Relaxed structures: amorphous SiO2/HfO2 with an oxide layer of 75% Ra and 25% Ca

Each slab has the added oxide between SiO2 below and HfO2 above. Learned potentials melted, quenched and relaxed it. DFT then relaxed only its middle, for up to 12 steps.

A slab (Ca2Hf24O104Ra6Si24), relaxed in r2SCAN:
160
Lattice="10.5 0 0 0 10.5 0 0 0 30" pbc="T T F"
O 0.847 8.879 5.247
O 0.932 1.259 5.462
O 0.265 6.257 5.573
O 2.784 7.264 5.589
Si 1.23 7.497 6.017
Si 0.783 10.255 6.098
O 1.045 3.868 6.167
O 8.918 4.305 6.236
O 5.348 8.243 6.199
O 4.71 5.647 6.327
Si 4.135 7.156 6.446
Si 10.377 4.962 6.48
Si 1.398 2.364 6.591
O 9.794 10.191 6.694
O 8.168 1.87 6.817
O 2.973 2.084 6.893
O 4.761 0.127 6.983
O 6.418 3.913 7.014
O 2.071 10.156 7.116
Si 7.937 3.423 7.19
O 7.31 9.97 7.199
Si 5.804 9.42 7.267
Si 8.584 0.428 7.441
Si 3.33 0.616 7.522
Si 5.347 4.935 7.642
O 1.03 7.616 7.646
O 0.608 2.029 7.972
O 10.328 5.417 8.042
O 3.703 7.353 8.004
O 4.253 4.157 8.551
O 5.888 6.121 8.664
O 8.192 3.64 8.764
Si 0.256 6.779 8.811
O 5.713 8.797 8.771
O 9.165 0.664 8.963
O 3.46 0.611 9.13
Si 4.938 7.411 9.061
Si 10.433 1.581 9.323
O 9.435 7.608 9.314
O 1.255 6.489 10.031
O 1.003 0.748 10.214
O 2.67 2.766 10.198
Si 3.876 3.858 10.153
Si 8.795 3.865 10.245
Si 2.584 1.174 10.339
O 10.071 2.823 10.28
O 9.009 5.427 10.461
Si 8.704 6.996 10.644
O 4.571 7.541 10.629
O 3.232 5.114 10.934
O 7.159 7.326 10.853
O 5.127 3.226 11.009
Si 1.797 5.765 11.418
O 7.982 3.369 11.528
O 3.098 0.502 11.704
Si 5.819 7.641 11.756
O 9.524 7.505 11.941
O 0.691 4.782 12.048
O 6.465 1.155 12.18
O 5.868 9.215 12.172
Ca 10.179 1.275 12.381
Si 5.587 2.497 12.418
Ca 2.802 8.847 12.528
O 1.895 6.858 12.625
O 0.505 9.648 12.689
O 8.41 9.804 12.843
O 5.436 6.764 12.987
Si 9.716 8.771 12.994
Si 6.783 10.269 13.041
Si 2.909 1.21 13.239
Si 8.085 3.587 13.182
O 1.534 1.987 13.326
O 4.235 2.202 13.289
O 6.437 3.46 13.451
O 8.669 5.029 13.588
Hf 10.497 5.904 13.633
O 8.925 2.394 13.817
O 3.063 10.465 14.234
O 9.918 7.878 14.335
O 6.43 10.379 14.57
Ra 4.866 5.347 15.033
O 0.861 5.222 15.152
Ra 0.303 2.133 15.862
Ra 4.717 1.497 16.204
O 3.027 3.704 16.152
Ra 1.489 8.58 16.184
Ra 7.494 8.61 16.41
O 3.158 6.716 16.685
Hf 1.898 5.071 17.039
O 5.844 6.644 17.101
O 0.007 10.266 17.32
O 0.388 6.59 17.487
O 5.723 10.093 17.587
O 0.626 3.664 17.814
Hf 4.415 6.972 18.36
O 3.555 1.366 18.834
O 3.311 5.252 18.822
O 8.751 4.972 18.857
O 8.655 8.494 18.903
O 3.588 8.768 18.912
O 9.287 1.528 19.158
Hf 9.843 6.667 19.171
Hf 10.145 10.055 19.232
Hf 5.067 0.099 19.32
O 6.256 1.861 19.488
Hf 10.009 3.534 19.498
O 0.694 8.232 19.71
O 5.96 7.314 19.833
O 0.542 5.384 20.148
O 1.301 0.084 20.232
Ra 6.441 4.657 20.334
O 1.234 3.047 20.483
Hf 7.796 1.336 20.599
Hf 2.597 1.611 20.559
Hf 2.409 4.902 20.621
Hf 7.466 8.355 20.609
Hf 2.415 8.701 20.573
O 6.469 10.125 20.675
O 3.223 6.804 21.022
O 8.953 10.144 21.035
O 8.672 3.159 21.085
O 3.719 3.346 21.106
O 8.763 6.876 21.068
O 3.704 10.312 21.094
O 2.364 1.519 22.736
O 7.611 1.518 22.733
O 2.359 5.011 22.738
O 7.608 5.011 22.74
O 2.362 8.51 22.74
O 7.611 8.508 22.738
O 4.888 1.513 22.928
O 10.137 1.514 22.933
O 4.885 5.012 22.936
O 10.134 5.013 22.942
O 4.886 8.511 22.933
O 10.136 8.51 22.936
Hf 3.771 3.262 23.221
Hf 9.021 3.262 23.225
Hf 3.771 6.76 23.222
Hf 9.022 6.762 23.228
Hf 3.774 10.263 23.222
Hf 9.025 10.262 23.22
Hf 1.109 1.513 24.32
Hf 6.358 1.513 24.317
Hf 1.108 5.011 24.325
Hf 6.356 5.011 24.323
Hf 1.107 8.511 24.323
Hf 6.357 8.511 24.321
O 2.4 3.262 24.695
O 5.209 3.261 24.746
O 7.65 3.261 24.697
O 2.399 6.761 24.693
O 5.208 6.763 24.749
O 7.649 6.762 24.698
O 2.402 10.264 24.692
O 5.211 10.264 24.746
O 7.65 10.265 24.687
O 10.461 10.263 24.746
O 10.459 3.26 24.752
O 10.459 6.764 24.756
